Relaxed surfaces of NaInSnO4 (P4122)

Miller indices refer to the conventional cell with roughly a = 6.4 Å, c = 9.1 Å. A slab's termination, or an adsorbate's site, needn't be the most stable one. Unless it was free, the lattice is the bulk crystal's, which may come from another functional.

A (001) slab (16 In, 16 Na, 64 O and 16 Sn atoms), relaxed in r2SCAN:
112
Lattice="9.1613 0 0 0 9.1613 0 0 0 33.0504" pbc="T T F"
Na 5.555 7.744 7.89
O 5.487 1.142 8.307
O 0.873 5.933 8.317
O 3.678 3.135 8.499
O 8.035 7.737 8.463
O 1.454 0.932 8.616
In 5.757 3.289 8.636
O 6.017 5.545 8.584
In 1.032 7.992 8.63
Sn 3.508 1.156 8.698
O 7.934 3.623 8.75
Sn 8.086 5.731 8.702
O 3.407 8.187 8.714
Na 2.283 4.592 9.436
Na 6.959 0.117 9.7
O 3.365 0.935 10.739
O 7.928 5.539 10.743
In 1.172 1.173 10.831
Sn 8.061 3.446 10.85
O 5.99 3.541 10.78
In 5.707 5.696 10.816
Sn 3.438 7.988 10.813
O 1.375 8.154 10.763
O 3.548 5.928 10.907
O 8.183 1.391 10.958
O 0.997 3.386 11.006
O 5.552 7.926 10.958
Na 4.575 2.316 12.005
Na 0.008 6.892 12.008
O 8.204 3.361 12.938
O 3.612 7.928 12.9
O 1.017 1.385 13.015
O 5.579 5.957 12.989
In 8.012 1.152 13.133
Sn 1.137 3.447 13.11
In 3.413 5.726 13.107
Sn 5.708 8.021 13.075
O 3.196 3.563 13.223
O 7.767 8.142 13.204
O 5.793 0.953 13.285
O 1.209 5.54 13.304
Na 6.832 4.566 14.238
Na 2.265 9.133 14.234
O 1.209 3.586 15.205
O 5.774 8.157 15.177
O 7.765 0.973 15.299
O 3.19 5.571 15.291
Sn 5.698 1.091 15.38
In 3.421 3.401 15.396
Sn 1.125 5.68 15.393
In 7.982 7.961 15.387
O 5.592 3.158 15.483
O 0.996 7.746 15.479
O 3.603 1.182 15.568
O 8.186 5.752 15.578
Na 9.159 2.24 16.525
Na 4.583 6.821 16.526
O 5.556 1.171 17.473
O 0.978 5.763 17.483
O 3.585 3.166 17.571
O 8.15 7.739 17.567
Sn 3.456 1.1 17.657
In 5.76 3.38 17.663
Sn 8.044 5.671 17.67
In 1.16 7.982 17.654
O 1.39 0.99 17.759
O 5.977 5.554 17.752
O 3.372 8.167 17.845
O 7.968 3.577 17.874
Na 2.316 4.552 18.816
Na 6.91 9.146 18.813
O 3.372 0.96 19.747
O 5.975 3.561 19.846
O 7.949 5.534 19.765
O 1.384 8.144 19.827
In 1.168 1.145 19.944
In 5.73 5.732 19.918
Sn 3.444 8.027 19.94
Sn 8.034 3.44 19.976
O 3.564 5.966 20.035
O 8.163 1.376 20.061
O 5.538 7.942 20.112
O 0.968 3.348 20.151
Na 4.573 2.311 21.043
Na 0.006 6.897 21.045
O 3.584 7.966 22.044
O 1.033 1.347 22.143
O 8.19 3.346 22.093
O 5.559 5.972 22.092
In 8.035 1.116 22.234
Sn 1.143 3.407 22.238
In 3.408 5.753 22.22
Sn 5.681 8.026 22.201
O 5.814 0.958 22.308
O 3.206 3.573 22.287
O 1.216 5.516 22.311
O 7.752 8.122 22.27
Na 6.783 4.698 23.35
Na 2.297 0.011 23.614
Sn 5.656 1.15 24.349
O 1.173 3.606 24.336
O 5.808 8.204 24.301
In 3.548 3.411 24.42
O 3.126 5.512 24.435
Sn 1.073 5.737 24.352
In 7.985 7.87 24.414
O 7.725 0.964 24.466
O 5.707 3.157 24.588
O 0.902 7.716 24.551
O 3.708 1.352 24.733
O 8.255 5.723 24.743
Na 8.187 3.163 25.16

A (001) slab (8 In, 8 Na, 32 O and 8 Sn atoms), relaxed in r2SCAN with the first 28 atoms held:
56
Lattice="6.478 0 0 0 6.478 0 0 0 32.0989" pbc="T T F"
Na 1.595 4.883 11.968
O 3.397 1.7 12.919
O 6.202 1.696 13.007
In 4.828 0 13.107
Sn 4.824 3.239 13.107
O 6.202 4.782 13.207
O 3.397 4.778 13.295
Na 1.595 1.595 14.246
O 4.778 3.397 15.198
O 4.782 6.202 15.286
In 0 4.828 15.386
Sn 3.239 4.824 15.386
O 1.696 6.202 15.485
O 1.7 3.397 15.574
Na 4.883 1.595 16.525
O 3.081 4.778 17.477
O 0.276 4.782 17.565
In 1.65 0 17.665
Sn 1.654 3.239 17.665
O 0.276 1.696 17.764
O 3.081 1.7 17.852
Na 4.883 4.883 18.804
O 1.696 0.276 19.844
O 1.7 3.081 19.756
In 0 1.65 19.943
Sn 3.239 1.654 19.943
O 4.782 0.276 20.043
O 4.778 3.081 20.131
Na 4.915 2.867 7.889
O 2.995 4.723 8.277
O 0.251 4.707 8.404
O 0.314 1.679 8.546
In 1.629 6.374 8.593
O 3.073 1.701 8.689
Sn 1.647 3.274 8.659
Na 4.828 5.008 9.657
O 1.693 0.264 10.714
O 1.684 3.044 10.692
Sn 3.245 1.639 10.839
O 4.786 0.284 10.92
In 6.476 1.631 10.855
O 4.779 3.078 10.944
Na 1.577 4.895 21.091
O 3.382 1.702 22.032
O 6.217 1.702 22.117
Sn 4.826 3.235 22.231
In 4.832 0.023 22.254
O 3.41 4.788 22.309
O 6.182 4.791 22.262
Na 1.591 1.658 23.57
O 4.749 3.44 24.309
In 0.018 4.831 24.427
Sn 3.15 4.832 24.36
O 4.753 6.128 24.436
O 1.653 6.155 24.515
O 1.661 3.548 24.74

A (110) slab (12 In, 12 Na, 48 O and 12 Sn atoms), relaxed in r2SCAN:
84
Lattice="9.1152 0 0 0 9.1613 0 0 0 28.5619" pbc="T T F"
Na 0.309 7.736 7.973
O 0.306 1.092 8.396
O 2.099 3.112 8.393
O 4.711 6.048 8.384
O 6.695 7.867 8.411
O 4.383 0.922 8.607
O 2.513 8.202 8.587
Sn 2.296 1.15 8.689
In 0.035 3.263 8.665
O 8.982 5.571 8.745
In 6.769 5.748 8.68
Sn 4.679 8.017 8.673
O 7.024 3.58 8.798
Na 3.421 4.574 9.443
Na 7.881 0.097 9.713
O 2.438 0.985 10.715
O 4.487 8.175 10.699
O 8.956 3.595 10.825
O 7.055 5.548 10.843
Sn 0.037 5.688 10.826
In 2.32 7.971 10.842
In 4.595 1.195 10.854
Sn 6.855 3.466 10.877
O 0.126 7.767 10.898
O 6.75 1.414 11.023
O 4.761 3.409 11.001
O 2.126 5.767 10.991
Na 1.156 2.253 12.032
Na 5.727 6.886 12.034
O 0.2 5.793 12.931
O 4.68 1.425 13.024
O 6.666 3.399 12.978
O 2.171 7.76 12.998
Sn 4.58 3.49 13.11
Sn 2.288 5.699 13.105
In 9.106 7.992 13.117
In 6.85 1.188 13.187
O 2.487 3.61 13.18
O 4.375 5.575 13.212
O 9.024 0.989 13.381
O 6.94 8.17 13.387
Na 3.445 9.145 14.241
Na 8.003 4.597 14.321
O 4.466 3.592 15.181
O 2.382 5.572 15.175
O 8.933 8.166 15.35
O 7.044 0.971 15.381
In 2.292 3.393 15.374
In 4.549 5.75 15.445
Sn 0.022 1.091 15.452
O 0.123 3.155 15.538
Sn 6.846 8.043 15.457
O 2.108 1.182 15.584
O 6.728 5.982 15.564
O 4.757 7.949 15.631
Na 5.713 2.328 16.53
Na 1.169 6.856 16.528
O 2.193 3.166 17.539
O 0.204 1.172 17.561
O 6.683 7.975 17.571
O 4.398 0.985 17.737
Sn 2.297 1.114 17.685
In 0.037 3.386 17.707
In 6.877 5.771 17.72
O 4.684 5.975 17.664
Sn 4.594 8.054 17.736
O 2.498 8.194 17.719
O 6.996 3.595 17.847
O 9.045 5.567 17.863
Na 3.323 4.484 18.849
Na 7.979 0.007 19.119
O 2.467 1.001 19.764
O 4.425 8.171 19.817
In 4.593 1.317 19.897
Sn 6.853 3.431 19.873
Sn 0.122 5.725 19.889
In 2.212 7.994 19.882
O 8.94 3.659 19.955
O 7.071 5.54 19.975
O 6.657 1.468 20.169
O 4.864 3.489 20.166
O 2.137 5.875 20.151
O 0.153 7.693 20.178
Na 4.866 6.006 20.589

A (210) slab (16 In, 16 Na, 64 O and 16 Sn atoms), relaxed in r2SCAN:
112
Lattice="9.1152 0 0 0 14.4853 0 0 0 26.5185" pbc="T T F"
O 4.799 9.789 7.47
O 2.853 5.254 7.555
O 8.801 9.484 7.654
In 6.846 9.877 7.746
Na 3.338 7.79 7.966
O 6.423 11.923 8.094
In 4.56 4.727 8.247
Sn 4.458 11.585 8.325
O 2.42 11.807 8.302
O 6.67 4.678 8.415
Na 6.454 14.253 8.363
O 0.169 13.961 8.784
O 4.272 13.628 8.9
O 8.888 6.715 8.991
Sn 2.168 13.758 9.029
Na 1.276 5.044 9.219
Sn 6.956 6.546 9.299
O 4.913 6.662 9.266
O 2.148 1.235 9.391
O 7.01 8.586 9.545
Sn 0.031 8.69 9.479
Na 8.073 12.295 9.65
In 0.086 1.354 9.736
O 2.101 8.696 9.737
O 6.981 1.449 9.853
In 6.825 3.575 10.325
O 4.667 3.961 10.302
O 4.371 11.089 10.295
O 0.072 10.576 10.408
In 2.207 10.839 10.375
O 9.024 3.379 10.482
O 2.336 12.964 10.903
Na 3.405 2.206 10.962
O 6.669 5.697 11.122
Na 5.621 9.413 11.113
In 4.506 13.102 11.109
Sn 4.555 5.844 11.182
O 2.462 5.911 11.157
O 6.696 13.241 11.252
O 0.143 8.067 11.573
Sn 2.207 7.92 11.732
Sn 6.822 0.73 11.836
O 8.917 0.886 11.859
O 4.307 7.802 11.891
O 4.728 0.639 11.965
O 2.11 9.9 12.318
O 7.016 2.739 12.368
Sn 9.109 2.866 12.519
In 9.011 10.046 12.488
Na 1.122 13.725 12.615
O 2.083 2.895 12.71
Na 8.022 6.556 12.677
O 6.831 10.208 12.835
O 4.394 5.3 13.149
In 2.239 5.058 13.234
O 4.636 12.619 13.224
O 0.079 4.763 13.294
In 6.796 12.324 13.285
O 8.952 12.082 13.37
O 2.274 7.174 13.684
O 6.641 0.003 13.809
Na 3.465 10.827 13.842
Na 5.68 3.658 13.903
Sn 4.552 0.031 14
In 4.453 7.336 14.031
O 2.458 0.158 14.15
O 6.667 7.482 14.201
O 0.17 2.258 14.553
O 8.865 9.58 14.628
O 4.36 2.011 14.66
Sn 2.265 2.167 14.682
Sn 6.765 9.462 14.787
O 4.701 9.315 14.945
O 2.138 4.142 15.267
Sn 9.113 11.539 15.336
In 9.063 4.28 15.409
Na 1.063 7.97 15.406
O 7.02 11.472 15.361
O 2.111 11.686 15.396
Na 7.963 0.691 15.557
O 6.894 4.418 15.615
O 4.466 14.004 16.037
In 6.764 6.544 16.143
O 4.63 6.806 16.111
O 8.928 6.293 16.223
O 0.11 13.421 16.217
In 2.267 13.808 16.193
O 2.423 1.448 16.665
In 4.644 1.543 16.783
O 6.659 8.686 16.781
Na 3.515 5.087 16.869
Sn 4.588 8.693 17.039
O 2.452 8.796 16.974
O 6.705 1.662 17.128
Sn 2.398 10.836 17.22
O 0.356 10.721 17.253
Na 5.834 12.338 17.3
Sn 6.725 3.624 17.489
O 4.33 10.667 17.527
O 8.83 3.754 17.619
O 4.727 3.421 17.735
O 2.112 12.705 18.103
Na 1.896 3.13 18.156
O 6.977 5.575 18.216
Sn 9.016 5.797 18.193
In 0.003 12.655 18.272
O 1.866 5.46 18.424
Na 7.896 9.592 18.552
In 2.288 7.505 18.772
O 4.244 7.898 18.865
O 0.242 7.593 19.049
O 7.41 12.128 18.964
